Relaxed surfaces of Ti2Hf3N6 (C2/m)

Miller indices refer to the conventional cell with roughly a = 5.4 Å, b = 9.4 Å, c = 5.2 Å, beta = 110.2°. A slab's termination, or an adsorbate's site, needn't be the most stable one. Unless it was free, the lattice is the bulk crystal's, which may come from another functional.

A (131) slab (15 Hf, 30 N and 10 Ti atoms), relaxed in r2SCAN:
55
Lattice="6.8866 0 0 -2.5922 8.3683 0 0 0 23.9213" pbc="T T F"
N 3.352 7.881 7.393
N 3.281 0.935 7.596
Hf 2.454 3.1 7.581
N 4.552 3.593 7.595
N 2.095 5.241 7.644
Hf 4.158 5.768 7.61
N -0.744 6.625 7.609
Hf 1.139 0.218 7.704
Ti 5.362 1.715 7.748
N 0.466 2.215 7.652
Ti 1.506 7.179 7.77
N 2.574 3.035 9.624
N 5.408 1.675 9.683
N 4.098 5.747 9.699
Hf -0.733 6.419 9.739
N 1.347 7.154 9.714
N 1.271 0.251 9.778
Hf 3.319 0.937 9.82
Ti 0.544 2.363 9.822
Hf 4.722 3.719 9.846
Ti 2.016 5.104 9.823
N -0.038 4.373 9.854
Ti 1.292 0.167 11.919
Hf 5.394 1.557 11.9
N 0.596 2.227 11.908
N 2.127 5.108 11.917
N -0.687 6.506 11.9
N 3.309 0.843 12.004
N 4.841 3.724 12.014
Hf 0.043 4.394 12.021
Ti 4.145 5.784 12.003
Hf 1.422 7.159 11.961
N 3.532 7.813 12.021
Ti 3.421 0.847 14.099
N 5.475 1.577 14.068
Hf 0.715 2.232 14.075
Ti 4.893 3.587 14.099
Hf 2.118 5.013 14.101
N 4.165 5.7 14.144
N 1.338 0.203 14.223
N 0.029 4.276 14.239
N 1.498 7.165 14.208
Hf 3.577 7.9 14.182
N 2.862 2.915 14.297
Ti 0.075 4.236 16.173
Hf 4.298 5.732 16.217
Ti 1.339 7.14 16.151
Hf 1.279 0.183 16.311
N 3.342 0.709 16.278
N 0.885 2.358 16.327
Hf 2.982 2.851 16.34
N 4.971 3.735 16.27
N 2.155 5.015 16.326
N 3.589 7.694 16.312
N -0.507 6.438 16.528

A (10-1) slab (15 Hf, 30 N and 10 Ti atoms), relaxed in r2SCAN:
55
Lattice="6.146 0 0 0 9.3912 0 0 0 23.8616" pbc="T T F"
N 4.674 0 7.366
Hf 3.071 4.696 7.51
N 1.452 0 7.577
N 1.583 2.999 7.57
N 4.552 3.002 7.633
N 1.583 6.392 7.57
N 4.552 6.39 7.633
Hf 3.086 1.516 7.683
Ti 6.069 1.621 7.735
Ti 6.069 7.77 7.735
Hf 3.086 7.875 7.683
N 3.065 4.696 9.541
N 6.096 1.635 9.682
N 6.096 7.756 9.682
Hf 1.459 0 9.761
N 2.969 1.61 9.761
Hf 1.47 3.206 9.774
Ti 4.563 3.17 9.757
N 6.009 4.696 9.787
Hf 1.47 6.186 9.774
Ti 4.563 6.221 9.757
N 2.969 7.781 9.761
N 1.459 0 11.899
Ti 2.928 1.548 11.931
Hf 6.001 1.51 11.931
N 4.479 3.067 11.895
Hf 6.001 4.696 11.931
N 4.479 6.325 11.895
Ti 2.928 7.843 11.931
Hf 6.001 7.881 11.931
N 4.398 0 11.962
N 1.377 3.067 11.967
N 1.377 6.325 11.967
Hf 4.398 0 14.101
N 2.888 1.61 14.1
Ti 1.293 3.17 14.105
Hf 4.386 3.206 14.087
N 5.994 4.696 14.075
Ti 1.293 6.221 14.105
Hf 4.386 6.186 14.087
N 2.888 7.781 14.1
N 5.907 1.635 14.179
N 5.907 7.756 14.179
N 2.792 4.696 14.321
Ti 5.933 1.621 16.127
Ti 5.933 7.77 16.127
Hf 2.771 1.516 16.179
N 1.305 3.002 16.228
N 1.305 6.39 16.228
Hf 2.771 7.875 16.179
N 4.405 0 16.284
N 4.273 2.999 16.292
N 4.273 6.392 16.292
Hf 2.785 4.696 16.351
N 1.183 0 16.495
